Relaxed structures from a DFT study of Cu(acac)2 adsorbed on Al-terminated θ-CuAl2(001) precovered with 3.8 CH3 per nm²

They can include metastable forms and reference structures, such as a clean host or a free molecule. Learned potentials proposed many of the starting structures, and made any amorphous part.

A slab (Al80C17Cu31H35O4), relaxed in rev-vdW-DF2 with the first 60 atoms held:
167
Lattice="13.5152 0 0 0 13.5152 0 0 0 25" pbc="T T F"
Al 2.275 0.068 6
Al 5.474 0.428 6
Al 13.447 2.275 6
Al 3.131 2.635 6
Al 7.681 2.771 6
Al 10.88 3.131 6
Al 5.338 4.978 6
Al 8.537 5.338 6
Al 13.087 5.474 6
Al 2.771 5.834 6
Al 10.744 7.681 6
Al 0.428 8.041 6
Al 4.978 8.177 6
Al 8.177 8.537 6
Al 2.635 10.384 6
Al 5.834 10.744 6
Al 10.384 10.88 6
Al 0.068 11.24 6
Al 8.041 13.087 6
Al 11.24 13.447 6
Cu 0 0 7.218
Cu 9.461 1.352 7.218
Cu 5.406 2.703 7.218
Cu 1.352 4.055 7.218
Cu 10.812 5.406 7.218
Cu 6.758 6.758 7.218
Cu 2.703 8.109 7.218
Cu 12.164 9.461 7.218
Cu 8.109 10.812 7.218
Cu 4.055 12.164 7.218
Al 3.987 0.924 8.435
Al 7.186 1.284 8.435
Al 11.736 1.419 8.435
Al 1.419 1.779 8.435
Al 9.393 3.627 8.435
Al 12.591 3.987 8.435
Al 3.627 4.122 8.435
Al 6.826 4.482 8.435
Al 1.284 6.33 8.435
Al 4.482 6.69 8.435
Al 9.033 6.826 8.435
Al 12.232 7.186 8.435
Al 6.69 9.033 8.435
Al 9.889 9.393 8.435
Al 0.924 9.529 8.435
Al 4.122 9.889 8.435
Al 12.096 11.736 8.435
Al 1.779 12.096 8.435
Al 6.33 12.232 8.435
Al 9.529 12.591 8.435
Cu 0 0 9.653
Cu 9.461 1.352 9.653
Cu 5.406 2.703 9.653
Cu 1.352 4.055 9.653
Cu 10.812 5.406 9.653
Cu 6.758 6.758 9.653
Cu 2.703 8.109 9.653
Cu 12.164 9.461 9.653
Cu 8.109 10.812 9.653
Cu 4.055 12.164 9.653
Al 7.978 13.116 10.711
Al 5.475 0.458 10.811
Al 10.879 3.145 10.809
Al 5.349 4.982 10.8
Al 13.114 5.497 10.761
Al 2.763 5.822 10.837
Al 10.735 7.698 10.787
Al 0.428 8.009 10.796
Al 8.167 8.552 10.817
Al 2.624 10.402 10.781
Al 0.052 11.239 10.823
Al 11.213 13.388 10.799
Al 2.294 0.098 10.871
Al 13.507 2.286 10.86
Al 3.167 2.673 10.891
Al 8.508 5.289 10.875
Al 4.984 8.225 10.859
Al 5.833 10.722 10.912
Al 10.384 10.839 10.903
Al 7.676 2.775 10.971
Cu 10.805 5.389 12.094
Cu 6.791 6.816 12.11
Cu 2.676 8.067 12.083
Cu 12.176 9.439 12.098
Cu 8.118 10.768 12.144
Cu 4.073 12.148 12.138
Cu 9.456 1.433 12.153
Cu 5.464 2.743 12.173
Cu 1.453 4.068 12.193
Cu 0.056 13.464 12.167
Al 11.805 1.562 12.937
Al 4.41 6.505 12.92
Al 3.948 0.971 13.032
Al 9.215 6.993 12.985
Al 12.408 7.113 13.021
Al 1.011 9.663 12.968
Al 6.428 12.453 12.982
Al 9.394 12.682 12.982
Al 12.704 4.113 13.073
Al 3.899 9.914 13.211
Al 1.439 1.824 13.371
Al 6.472 4.683 13.377
Al 10.043 9.547 13.444
Al 12.388 11.515 13.43
Al 1.924 12.189 13.427
Al 7.277 1.447 13.514
Al 9.997 3.517 13.533
Al 3.622 3.906 13.541
Al 1.487 6.287 13.512
Al 7.304 8.842 13.518
O 10.69 12.132 14.111
Cu 13.081 0.157 14.502
C 10.595 10.884 14.972
O 0.825 1.829 15.151
C 4.032 9.543 15.165
O 2.113 12.72 15.161
C 6.88 5.018 15.302
H 4.139 8.463 15.345
H 7.876 5.468 15.428
C 12.045 10.659 15.399
C 7.278 1.497 15.516
C 10.106 3.622 15.528
C 3.67 3.723 15.539
C 1.674 6.491 15.5
C 7.131 8.802 15.51
H 12.303 9.603 15.54
H 6.145 5.767 15.637
H 3.062 9.852 15.59
H 4.83 10.069 15.696
H 8.634 11.423 15.737
H 10.925 4.317 15.782
H 1.315 7.503 15.757
H 6.335 8.122 15.839
H 4.663 12.459 15.819
H 7.684 0.533 15.869
H 6.237 1.572 15.876
H 10.366 2.626 15.923
H 4.149 2.786 15.858
H 6.796 4.137 15.95
H 2.695 6.381 15.893
H 8.082 8.425 15.918
H 6.945 9.794 15.946
H 7.863 2.298 15.983
H 2.663 3.766 15.975
H 9.199 3.97 16.035
H 4.242 4.562 15.963
H 1.023 5.769 16.019
C 9.648 11.204 16.112
O 12.691 12.823 16.234
C 2.729 13.277 16.162
C 12.755 11.542 16.274
C 1.228 1.757 16.395
H 10.006 12.077 16.684
C 3.97 12.608 16.665
C 2.23 0.886 16.828
H 0.785 10.134 16.809
H 9.572 10.341 16.79
H 0.406 3.67 16.913
H 3.736 11.608 17.06
C 0.511 2.662 17.341
C 0.192 10.937 17.276
H 4.469 13.203 17.44
H 13.006 2.264 17.486
H 0.858 11.704 17.689
H 2.667 1.103 17.803
H 13.134 10.474 18.096
H 1.006 2.716 18.318

A slab (Al80C17Cu31H35O4), relaxed in rev-vdW-DF2 with the first 60 atoms held:
167
Lattice="13.5152 0 0 0 13.5152 0 0 0 25" pbc="T T F"
Al 2.275 0.068 6
Al 5.474 0.428 6
Al 13.447 2.275 6
Al 3.131 2.635 6
Al 7.681 2.771 6
Al 10.88 3.131 6
Al 5.338 4.978 6
Al 8.537 5.338 6
Al 13.087 5.474 6
Al 2.771 5.834 6
Al 10.744 7.681 6
Al 0.428 8.041 6
Al 4.978 8.177 6
Al 8.177 8.537 6
Al 2.635 10.384 6
Al 5.834 10.744 6
Al 10.384 10.88 6
Al 0.068 11.24 6
Al 8.041 13.087 6
Al 11.24 13.447 6
Cu 0 0 7.218
Cu 9.461 1.352 7.218
Cu 5.406 2.703 7.218
Cu 1.352 4.055 7.218
Cu 10.812 5.406 7.218
Cu 6.758 6.758 7.218
Cu 2.703 8.109 7.218
Cu 12.164 9.461 7.218
Cu 8.109 10.812 7.218
Cu 4.055 12.164 7.218
Al 3.987 0.924 8.435
Al 7.186 1.284 8.435
Al 11.736 1.419 8.435
Al 1.419 1.779 8.435
Al 9.393 3.627 8.435
Al 12.591 3.987 8.435
Al 3.627 4.122 8.435
Al 6.826 4.482 8.435
Al 1.284 6.33 8.435
Al 4.482 6.69 8.435
Al 9.033 6.826 8.435
Al 12.232 7.186 8.435
Al 6.69 9.033 8.435
Al 9.889 9.393 8.435
Al 0.924 9.529 8.435
Al 4.122 9.889 8.435
Al 12.096 11.736 8.435
Al 1.779 12.096 8.435
Al 6.33 12.232 8.435
Al 9.529 12.591 8.435
Cu 0 0 9.653
Cu 9.461 1.352 9.653
Cu 5.406 2.703 9.653
Cu 1.352 4.055 9.653
Cu 10.812 5.406 9.653
Cu 6.758 6.758 9.653
Cu 2.703 8.109 9.653
Cu 12.164 9.461 9.653
Cu 8.109 10.812 9.653
Cu 4.055 12.164 9.653
Al 5.497 0.391 10.748
Al 10.391 10.943 10.739
Al 2.259 0.031 10.823
Al 3.067 2.6 10.814
Al 7.671 2.756 10.822
Al 8.521 5.304 10.757
Al 13.061 5.491 10.8
Al 2.8 5.829 10.771
Al 10.655 7.722 10.772
Al 0.408 8.068 10.794
Al 4.985 8.2 10.813
Al 8.058 13.089 10.838
Al 11.246 13.485 10.794
Al 10.934 3.095 10.87
Al 5.337 4.985 10.872
Al 2.607 10.388 10.907
Al 5.857 10.787 10.883
Al 0.11 11.25 10.887
Al 13.45 2.271 10.967
Al 8.142 8.603 10.97
Cu 9.43 1.334 12.128
Cu 5.368 2.721 12.09
Cu 10.811 5.392 12.065
Cu 6.716 6.772 12.139
Cu 12.133 9.518 12.098
Cu 4.034 12.126 12.119
Cu 0.052 0.064 12.18
Cu 1.235 4.08 12.153
Cu 2.694 8.151 12.162
Cu 8.07 10.926 12.174
Al 3.914 0.975 12.949
Al 1.141 6.412 12.946
Al 7.022 1.074 12.964
Al 9.279 3.669 13.016
Al 3.57 4.268 12.987
Al 4.418 9.77 13.012
Al 11.936 11.91 12.971
Al 8.995 6.58 13.168
Al 11.608 1.215 13.278
Al 6.756 4.298 13.314
Al 11.753 7.378 13.259
Al 10.06 10.114 13.315
Al 4.424 6.762 13.35
Al 0.654 9.06 13.415
Al 1.386 1.973 13.495
Al 7 9.064 13.526
Al 1.98 12.676 13.47
Al 12.657 4.702 13.554
Al 6.126 12.071 13.551
Al 9.203 12.789 13.578
O 10.07 7.552 14.314
Cu 6.922 6.565 14.486
C 9.739 8.893 14.899
O 6.252 4.497 15.08
O 4.622 6.89 15.2
C 11.659 1.469 15.253
C 8.238 9.112 15.262
C 0.829 9.283 15.387
C 1.938 12.365 15.437
C 1.468 2.337 15.471
C 12.396 4.85 15.539
H 8.214 10.182 15.538
C 5.703 11.907 15.517
H 5.385 2.038 15.574
H 10.763 1.995 15.617
H 12.551 1.991 15.608
H 4.636 11.675 15.647
C 9.029 12.918 15.58
H 11.666 0.46 15.695
H 2.536 2.497 15.699
H 11.604 5.598 15.712
H 1.885 9.375 15.675
H 2.381 11.408 15.736
H 0.925 3.241 15.779
H 11.713 9.005 15.796
H 0.282 10.146 15.791
H 0.913 12.417 15.836
H 8.882 0.448 15.894
H 0.427 8.369 15.856
H 2.527 13.17 15.901
H 12.091 3.925 16.044
C 5.429 4.118 16.022
H 13.319 5.218 16.016
H 6.279 11.123 16.029
H 8.187 12.333 15.974
H 5.909 12.863 16.026
H 1.122 1.491 16.083
C 10.657 9.045 16.103
H 9.953 12.553 16.056
C 4.239 6.316 16.307
O 7.447 7.109 16.301
C 7.741 8.329 16.402
C 5.555 2.692 16.451
H 10.494 10.018 16.593
C 4.541 4.992 16.654
H 2.417 7.349 16.716
H 6.586 2.494 16.789
H 10.494 8.24 16.844
H 4.846 2.425 17.243
C 3.387 7.156 17.204
H 3.862 8.139 17.35
H 4.038 4.603 17.539
H 6.793 9.779 17.644
C 7.55 8.982 17.741
H 8.476 9.476 18.07
H 3.21 6.683 18.177
H 7.218 8.251 18.487

A slab (Al80C17Cu31H35O4), relaxed in rev-vdW-DF2 with the first 60 atoms held:
167
Lattice="13.5152 0 0 0 13.5152 0 0 0 25" pbc="T T F"
Al 2.275 0.068 6
Al 5.474 0.428 6
Al 13.447 2.275 6
Al 3.131 2.635 6
Al 7.681 2.771 6
Al 10.88 3.131 6
Al 5.338 4.978 6
Al 8.537 5.338 6
Al 13.087 5.474 6
Al 2.771 5.834 6
Al 10.744 7.681 6
Al 0.428 8.041 6
Al 4.978 8.177 6
Al 8.177 8.537 6
Al 2.635 10.384 6
Al 5.834 10.744 6
Al 10.384 10.88 6
Al 0.068 11.24 6
Al 8.041 13.087 6
Al 11.24 13.447 6
Cu 0 0 7.218
Cu 9.461 1.352 7.218
Cu 5.406 2.703 7.218
Cu 1.352 4.055 7.218
Cu 10.812 5.406 7.218
Cu 6.758 6.758 7.218
Cu 2.703 8.109 7.218
Cu 12.164 9.461 7.218
Cu 8.109 10.812 7.218
Cu 4.055 12.164 7.218
Al 3.987 0.924 8.435
Al 7.186 1.284 8.435
Al 11.736 1.419 8.435
Al 1.419 1.779 8.435
Al 9.393 3.627 8.435
Al 12.591 3.987 8.435
Al 3.627 4.122 8.435
Al 6.826 4.482 8.435
Al 1.284 6.33 8.435
Al 4.482 6.69 8.435
Al 9.033 6.826 8.435
Al 12.232 7.186 8.435
Al 6.69 9.033 8.435
Al 9.889 9.393 8.435
Al 0.924 9.529 8.435
Al 4.122 9.889 8.435
Al 12.096 11.736 8.435
Al 1.779 12.096 8.435
Al 6.33 12.232 8.435
Al 9.529 12.591 8.435
Cu 0 0 9.653
Cu 9.461 1.352 9.653
Cu 5.406 2.703 9.653
Cu 1.352 4.055 9.653
Cu 10.812 5.406 9.653
Cu 6.758 6.758 9.653
Cu 2.703 8.109 9.653
Cu 12.164 9.461 9.653
Cu 8.109 10.812 9.653
Cu 4.055 12.164 9.653
Al 2.818 5.789 10.744
Al 10.697 7.71 10.747
Al 7.976 13.121 10.698
Al 5.471 0.469 10.842
Al 13.479 2.28 10.829
Al 10.877 3.147 10.787
Al 5.399 4.969 10.828
Al 0.399 7.978 10.763
Al 8.143 8.553 10.824
Al 2.613 10.418 10.774
Al 0.051 11.26 10.822
Al 11.222 13.43 10.836
Al 2.282 0.105 10.869
Al 3.142 2.682 10.896
Al 8.522 5.285 10.899
Al 13.082 5.413 10.895
Al 4.992 8.225 10.871
Al 5.83 10.722 10.901
Al 10.381 10.876 10.893
Al 7.663 2.777 10.987
Cu 2.688 8.111 12.047
Cu 9.442 1.416 12.129
Cu 10.835 5.399 12.114
Cu 6.778 6.802 12.132
Cu 12.158 9.49 12.078
Cu 8.13 10.763 12.134
Cu 4.074 12.164 12.143
Cu 5.428 2.757 12.206
Cu 1.342 4.022 12.194
Cu 0.035 13.488 12.187
Al 11.819 1.728 12.936
Al 4.333 6.498 12.899
Al 0.989 9.664 12.948
Al 3.87 0.999 13.031
Al 1.255 6.385 13.032
Al 9.212 7.007 12.984
Al 6.44 12.42 12.968
Al 9.345 12.7 13.01
Al 12.258 7.25 13.05
Al 3.909 9.929 13.201
Al 9.808 3.554 13.395
Al 12.366 11.567 13.413
Al 1.905 12.183 13.399
Al 7.239 1.434 13.501
Al 1.354 1.837 13.475
Al 3.507 3.923 13.543
Al 12.7 4.319 13.545
Al 6.335 4.721 13.473
Al 7.299 8.853 13.511
Al 10.046 9.569 13.452
O 10.669 12.166 14.117
Cu 12.968 0.258 14.511
C 10.599 10.915 14.975
C 3.988 9.414 15.13
O 2.14 12.631 15.14
H 4.085 8.319 15.215
O 0.873 1.795 15.31
C 9.639 3.662 15.378
C 6.635 5.13 15.407
C 12.059 10.706 15.379
C 7.122 1.408 15.503
C 3.4 3.916 15.547
C 12.784 4.801 15.491
C 7.132 8.876 15.504
H 3.005 9.69 15.547
H 12.33 9.651 15.514
H 7.647 5.519 15.585
H 8.629 3.476 15.75
H 9.971 4.646 15.741
H 12.161 5.683 15.71
H 5.925 5.932 15.658
H 4.771 9.879 15.735
H 4.692 12.221 15.666
H 6.334 0.683 15.764
H 10.303 2.891 15.802
H 0.3 5.039 15.797
H 8.647 11.441 15.776
H 8.068 1.04 15.934
H 2.351 3.957 15.874
H 3.904 4.814 15.935
H 6.362 8.179 15.86
H 8.097 8.551 15.923
H 6.91 9.877 15.901
H 6.87 2.362 15.984
H 3.876 3.033 16.001
H 12.413 3.966 16.101
H 6.451 4.291 16.091
C 9.668 11.226 16.132
C 2.829 13.152 16.111
O 12.687 12.867 16.233
C 12.759 11.588 16.265
C 1.337 1.614 16.517
C 4.066 12.434 16.549
H 10.031 12.102 16.699
C 2.392 0.748 16.83
H 0.801 10.195 16.795
H 9.611 10.363 16.812
H 3.803 11.461 16.993
C 0.193 10.982 17.27
H 4.642 13.02 17.275
H 0.654 3.456 17.404
C 0.662 2.377 17.609
H 13.126 2.046 17.652
H 0.845 11.753 17.698
H 2.882 0.921 17.789
H 13.133 10.499 18.076
H 1.13 2.186 18.582

A slab (Al80C17Cu31H35O4), relaxed in rev-vdW-DF2 with the first 60 atoms held:
167
Lattice="13.5152 0 0 0 13.5152 0 0 0 25" pbc="T T F"
Al 2.275 0.068 6
Al 5.474 0.428 6
Al 13.447 2.275 6
Al 3.131 2.635 6
Al 7.681 2.771 6
Al 10.88 3.131 6
Al 5.338 4.978 6
Al 8.537 5.338 6
Al 13.087 5.474 6
Al 2.771 5.834 6
Al 10.744 7.681 6
Al 0.428 8.041 6
Al 4.978 8.177 6
Al 8.177 8.537 6
Al 2.635 10.384 6
Al 5.834 10.744 6
Al 10.384 10.88 6
Al 0.068 11.24 6
Al 8.041 13.087 6
Al 11.24 13.447 6
Cu 0 0 7.218
Cu 9.461 1.352 7.218
Cu 5.406 2.703 7.218
Cu 1.352 4.055 7.218
Cu 10.812 5.406 7.218
Cu 6.758 6.758 7.218
Cu 2.703 8.109 7.218
Cu 12.164 9.461 7.218
Cu 8.109 10.812 7.218
Cu 4.055 12.164 7.218
Al 3.987 0.924 8.435
Al 7.186 1.284 8.435
Al 11.736 1.419 8.435
Al 1.419 1.779 8.435
Al 9.393 3.627 8.435
Al 12.591 3.987 8.435
Al 3.627 4.122 8.435
Al 6.826 4.482 8.435
Al 1.284 6.33 8.435
Al 4.482 6.69 8.435
Al 9.033 6.826 8.435
Al 12.232 7.186 8.435
Al 6.69 9.033 8.435
Al 9.889 9.393 8.435
Al 0.924 9.529 8.435
Al 4.122 9.889 8.435
Al 12.096 11.736 8.435
Al 1.779 12.096 8.435
Al 6.33 12.232 8.435
Al 9.529 12.591 8.435
Cu 0 0 9.653
Cu 9.461 1.352 9.653
Cu 5.406 2.703 9.653
Cu 1.352 4.055 9.653
Cu 10.812 5.406 9.653
Cu 6.758 6.758 9.653
Cu 2.703 8.109 9.653
Cu 12.164 9.461 9.653
Cu 8.109 10.812 9.653
Cu 4.055 12.164 9.653
Al 13.097 5.51 10.745
Al 7.968 13.117 10.695
Al 5.464 0.465 10.84
Al 13.47 2.284 10.831
Al 10.85 3.165 10.819
Al 5.371 4.979 10.814
Al 2.795 5.812 10.799
Al 0.403 8.026 10.789
Al 8.188 8.545 10.794
Al 2.626 10.402 10.794
Al 0.045 11.237 10.833
Al 11.198 13.393 10.803
Al 2.284 0.087 10.879
Al 3.153 2.659 10.867
Al 8.509 5.291 10.861
Al 10.769 7.691 10.858
Al 4.982 8.23 10.857
Al 5.824 10.719 10.91
Al 10.381 10.846 10.903
Al 7.653 2.779 10.971
Cu 1.419 4.044 12.13
Cu 10.808 5.435 12.123
Cu 6.769 6.811 12.106
Cu 2.67 8.101 12.084
Cu 12.149 9.429 12.126
Cu 8.112 10.777 12.117
Cu 9.431 1.458 12.155
Cu 5.433 2.757 12.187
Cu 4.064 12.141 12.169
Cu 0.033 13.472 12.166
Al 11.777 1.57 12.926
Al 4.37 6.543 12.926
Al 3.896 0.999 13.033
Al 12.687 4.107 13.048
Al 1.058 6.387 13.003
Al 9.13 6.996 12.979
Al 0.953 9.666 12.979
Al 6.424 12.433 12.985
Al 9.289 12.728 13.017
Al 3.725 9.961 13.344
Al 1.386 1.853 13.369
Al 6.361 4.72 13.428
Al 9.992 9.576 13.443
Al 12.31 11.565 13.408
Al 1.883 12.21 13.423
Al 7.24 1.45 13.504
Al 9.994 3.538 13.535
Al 3.545 3.946 13.503
Al 12.031 7.25 13.52
Al 7.242 8.88 13.467
O 10.612 12.175 14.109
Cu 13.047 0.202 14.499
C 10.55 10.927 14.969
O 0.784 1.892 15.157
O 2.028 12.775 15.156
C 3.808 9.527 15.294
C 6.751 4.958 15.364
H 3.86 8.434 15.418
C 6.986 8.901 15.449
C 12.01 10.739 15.381
C 7.126 1.517 15.501
C 10.039 3.649 15.532
C 3.342 4.032 15.499
C 11.78 7.204 15.519
H 12.283 9.692 15.536
H 7.806 4.814 15.626
H 6.48 5.995 15.617
H 2.852 9.866 15.726
H 6.103 1.208 15.778
H 11.053 3.349 15.842
H 2.282 4.179 15.755
H 11.664 6.146 15.808
H 6.173 8.238 15.773
H 6.791 9.909 15.843
H 8.584 11.421 15.754
H 4.571 12.414 15.752
H 7.824 0.774 15.924
H 9.867 4.673 15.894
H 3.896 4.905 15.874
H 10.912 7.755 15.915
H 7.92 8.534 15.903
H 4.628 9.982 15.859
H 7.321 2.486 15.975
H 9.326 2.974 16.021
H 3.713 3.137 16.02
H 6.145 4.279 15.979
H 12.689 7.579 16.018
C 9.605 11.221 16.118
C 2.685 13.328 16.135
O 12.621 12.907 16.237
C 12.691 11.629 16.277
C 1.204 1.816 16.394
C 3.921 12.636 16.616
H 9.949 12.1 16.693
C 2.219 0.948 16.806
H 9.554 10.353 16.793
H 0.306 3.695 16.922
H 0.676 10.199 16.878
H 3.664 11.667 17.073
C 0.095 11.028 17.312
H 4.474 13.245 17.341
C 0.494 2.704 17.361
H 13.025 2.249 17.578
H 0.769 11.79 17.722
H 2.677 1.162 17.773
H 13.008 10.599 18.129
H 1.041 2.807 18.306

A slab (Al80C17Cu31H35O4), relaxed in rev-vdW-DF2 with the first 60 atoms held:
167
Lattice="13.5152 0 0 0 13.5152 0 0 0 25" pbc="T T F"
Al 2.275 0.068 6
Al 5.474 0.428 6
Al 13.447 2.275 6
Al 3.131 2.635 6
Al 7.681 2.771 6
Al 10.88 3.131 6
Al 5.338 4.978 6
Al 8.537 5.338 6
Al 13.087 5.474 6
Al 2.771 5.834 6
Al 10.744 7.681 6
Al 0.428 8.041 6
Al 4.978 8.177 6
Al 8.177 8.537 6
Al 2.635 10.384 6
Al 5.834 10.744 6
Al 10.384 10.88 6
Al 0.068 11.24 6
Al 8.041 13.087 6
Al 11.24 13.447 6
Cu 0 0 7.218
Cu 9.461 1.352 7.218
Cu 5.406 2.703 7.218
Cu 1.352 4.055 7.218
Cu 10.812 5.406 7.218
Cu 6.758 6.758 7.218
Cu 2.703 8.109 7.218
Cu 12.164 9.461 7.218
Cu 8.109 10.812 7.218
Cu 4.055 12.164 7.218
Al 3.987 0.924 8.435
Al 7.186 1.284 8.435
Al 11.736 1.419 8.435
Al 1.419 1.779 8.435
Al 9.393 3.627 8.435
Al 12.591 3.987 8.435
Al 3.627 4.122 8.435
Al 6.826 4.482 8.435
Al 1.284 6.33 8.435
Al 4.482 6.69 8.435
Al 9.033 6.826 8.435
Al 12.232 7.186 8.435
Al 6.69 9.033 8.435
Al 9.889 9.393 8.435
Al 0.924 9.529 8.435
Al 4.122 9.889 8.435
Al 12.096 11.736 8.435
Al 1.779 12.096 8.435
Al 6.33 12.232 8.435
Al 9.529 12.591 8.435
Cu 0 0 9.653
Cu 9.461 1.352 9.653
Cu 5.406 2.703 9.653
Cu 1.352 4.055 9.653
Cu 10.812 5.406 9.653
Cu 6.758 6.758 9.653
Cu 2.703 8.109 9.653
Cu 12.164 9.461 9.653
Cu 8.109 10.812 9.653
Cu 4.055 12.164 9.653
Al 7.978 13.119 10.696
Al 5.474 0.461 10.822
Al 13.453 2.275 10.848
Al 3.123 2.587 10.756
Al 10.855 3.153 10.829
Al 5.365 4.965 10.809
Al 8.515 5.267 10.833
Al 13.101 5.548 10.821
Al 2.784 5.838 10.775
Al 10.767 7.698 10.814
Al 5.003 8.254 10.816
Al 8.2 8.54 10.776
Al 2.642 10.399 10.795
Al 0.052 11.25 10.844
Al 11.207 13.404 10.84
Al 2.291 0.05 10.876
Al 0.401 8.034 10.891
Al 5.826 10.731 10.902
Al 10.369 10.864 10.902
Al 7.688 2.76 10.953
Cu 1.347 4.096 12.108
Cu 10.806 5.446 12.114
Cu 6.757 6.741 12.09
Cu 2.686 8.134 12.075
Cu 8.087 10.775 12.092
Cu 0.058 13.493 12.134
Cu 9.451 1.42 12.156
Cu 5.498 2.734 12.154
Cu 12.122 9.501 12.185
Cu 4.083 12.152 12.158
Al 4.434 6.643 12.923
Al 9.053 7.001 12.941
Al 3.924 1.039 13.015
Al 12.61 3.985 12.997
Al 3.612 4.078 13.037
Al 0.952 9.749 12.971
Al 6.42 12.459 12.957
Al 9.278 12.701 13.025
Al 11.761 1.48 13.068
Al 1.448 1.93 13.329
Al 1.648 6.246 13.317
Al 7.01 8.904 13.308
Al 12.161 11.74 13.338
Al 9.871 9.577 13.446
Al 3.647 10.003 13.408
Al 1.939 12.255 13.417
Al 7.264 1.445 13.516
Al 9.909 3.53 13.469
Al 6.338 4.69 13.483
Al 11.712 7.388 13.459
O 10.508 12.097 14.235
Cu 13.353 0.25 14.523
O 12.985 11.757 14.978
C 10.124 10.889 15.076
O 0.941 1.98 15.168
H 8.023 11.499 15.224
O 2.1 12.857 15.17
C 1.5 6.45 15.295
C 6.795 8.742 15.291
C 11.858 7.187 15.443
C 3.704 9.583 15.367
C 7.171 1.528 15.518
C 9.868 3.755 15.451
C 6.5 4.974 15.456
H 6.008 8.02 15.55
H 3.647 8.492 15.496
H 4.679 12.317 15.457
H 1.31 7.494 15.584
H 10.701 4.422 15.723
H 7.355 5.625 15.692
H 0.719 5.824 15.742
H 2.474 6.156 15.721
H 12.134 6.165 15.74
H 7.748 8.348 15.681
H 6.123 1.708 15.812
H 8.943 4.191 15.847
H 5.588 5.501 15.781
H 6.584 9.69 15.801
H 2.8 10.022 15.817
H 7.467 0.542 15.911
H 10.031 2.779 15.935
H 10.861 7.398 15.865
H 12.571 7.893 15.889
H 4.576 9.948 15.917
C 8.893 11.303 15.871
H 7.799 2.286 16
H 6.584 4.048 16.038
C 11.215 10.585 16.039
C 12.485 11.032 16.034
C 2.943 13.446 15.977
C 1.622 2.036 16.297
C 4.18 12.701 16.364
H 9.117 12.214 16.455
C 2.655 1.154 16.604
H 8.613 10.504 16.573
H 1.485 4.121 16.749
H 0.831 10.198 16.704
H 10.911 9.954 16.878
H 4.878 13.335 16.923
H 3.912 11.823 16.973
C 13.491 10.768 17.106
C 1.244 3.151 17.214
H 0.154 3.141 17.374
H 3.288 1.419 17.452
H 0.382 11.719 17.492
H 13.051 10.207 17.94
H 1.755 3.081 18.182

A slab (Al80C7Cu30H21), relaxed in rev-vdW-DF2 with the first 60 atoms held:
138
Lattice="13.5152 0 0 0 13.5152 0 0 0 25" pbc="T T F"
Al 2.275 0.068 6
Al 5.474 0.428 6
Al 13.447 2.275 6
Al 3.131 2.635 6
Al 7.681 2.771 6
Al 10.88 3.131 6
Al 5.338 4.978 6
Al 8.537 5.338 6
Al 13.087 5.474 6
Al 2.771 5.834 6
Al 10.744 7.681 6
Al 0.428 8.041 6
Al 4.978 8.177 6
Al 8.177 8.537 6
Al 2.635 10.384 6
Al 5.834 10.744 6
Al 10.384 10.88 6
Al 0.068 11.24 6
Al 8.041 13.087 6
Al 11.24 13.447 6
Cu 0 0 7.218
Cu 9.461 1.352 7.218
Cu 5.406 2.703 7.218
Cu 1.352 4.055 7.218
Cu 10.812 5.406 7.218
Cu 6.758 6.758 7.218
Cu 2.703 8.109 7.218
Cu 12.164 9.461 7.218
Cu 8.109 10.812 7.218
Cu 4.055 12.164 7.218
Al 3.987 0.924 8.435
Al 7.186 1.284 8.435
Al 11.736 1.419 8.435
Al 1.419 1.779 8.435
Al 9.393 3.627 8.435
Al 12.591 3.987 8.435
Al 3.627 4.122 8.435
Al 6.826 4.482 8.435
Al 1.284 6.33 8.435
Al 4.482 6.69 8.435
Al 9.033 6.826 8.435
Al 12.232 7.186 8.435
Al 6.69 9.033 8.435
Al 9.889 9.393 8.435
Al 0.924 9.529 8.435
Al 4.122 9.889 8.435
Al 12.096 11.736 8.435
Al 1.779 12.096 8.435
Al 6.33 12.232 8.435
Al 9.529 12.591 8.435
Cu 0 0 9.653
Cu 9.461 1.352 9.653
Cu 5.406 2.703 9.653
Cu 1.352 4.055 9.653
Cu 10.812 5.406 9.653
Cu 6.758 6.758 9.653
Cu 2.703 8.109 9.653
Cu 12.164 9.461 9.653
Cu 8.109 10.812 9.653
Cu 4.055 12.164 9.653
Al 2.299 0.095 10.782
Al 5.501 0.439 10.809
Al 13.405 2.293 10.793
Al 3.137 2.616 10.789
Al 10.822 3.144 10.848
Al 5.35 4.971 10.811
Al 8.505 5.234 10.802
Al 2.767 5.848 10.803
Al 10.755 7.671 10.802
Al 5.005 8.259 10.802
Al 8.178 8.539 10.796
Al 2.683 10.375 10.836
Al 10.392 10.915 10.776
Al 0.108 11.229 10.791
Al 8.023 13.116 10.819
Al 11.219 13.443 10.801
Al 13.098 5.528 10.853
Al 0.422 7.994 10.865
Al 5.832 10.74 10.9
Al 7.676 2.744 10.985
Cu 13.513 0.007 12.105
Cu 1.354 4.085 12.122
Cu 10.821 5.387 12.118
Cu 6.759 6.755 12.101
Cu 2.698 8.142 12.132
Cu 12.168 9.435 12.118
Cu 8.076 10.805 12.124
Cu 4.068 12.141 12.123
Cu 9.432 1.379 12.169
Cu 5.461 2.712 12.17
Al 4.469 6.667 12.947
Al 12.627 3.885 13.015
Al 3.628 4.11 13.035
Al 9.046 6.852 12.953
Al 9.889 9.414 13.025
Al 0.89 9.649 13.025
Al 6.38 12.437 13.011
Al 4.01 0.913 13.101
Al 11.76 1.383 13.08
Al 1.518 1.753 13.053
Al 12.02 11.758 13.061
Al 1.763 12.158 13.062
Al 9.532 12.588 13.089
Al 1.747 6.196 13.42
Al 11.779 7.321 13.407
Al 7.128 8.874 13.403
Al 7.251 1.423 13.51
Al 9.913 3.469 13.491
Al 6.373 4.665 13.464
Al 3.599 10.079 13.473
C 6.51 4.952 15.438
C 1.622 6.338 15.403
C 11.942 7.229 15.39
C 6.945 8.897 15.385
C 3.825 10.011 15.448
C 7.284 1.455 15.508
C 9.897 3.759 15.463
H 10.723 4.447 15.703
H 7.365 5.598 15.69
H 12.385 6.29 15.748
H 1.224 7.305 15.739
H 6.073 8.337 15.749
H 7.772 0.524 15.844
H 8.969 4.198 15.848
H 1.013 5.535 15.847
H 5.597 5.483 15.752
H 2.646 6.241 15.799
H 10.923 7.3 15.804
H 12.531 8.067 15.794
H 7.848 8.416 15.794
H 3.885 8.979 15.823
H 6.898 9.921 15.784
H 4.706 10.565 15.799
H 6.246 1.434 15.881
H 2.931 10.48 15.89
H 7.805 2.296 15.977
H 10.074 2.808 15.987
H 6.578 4.024 16.021
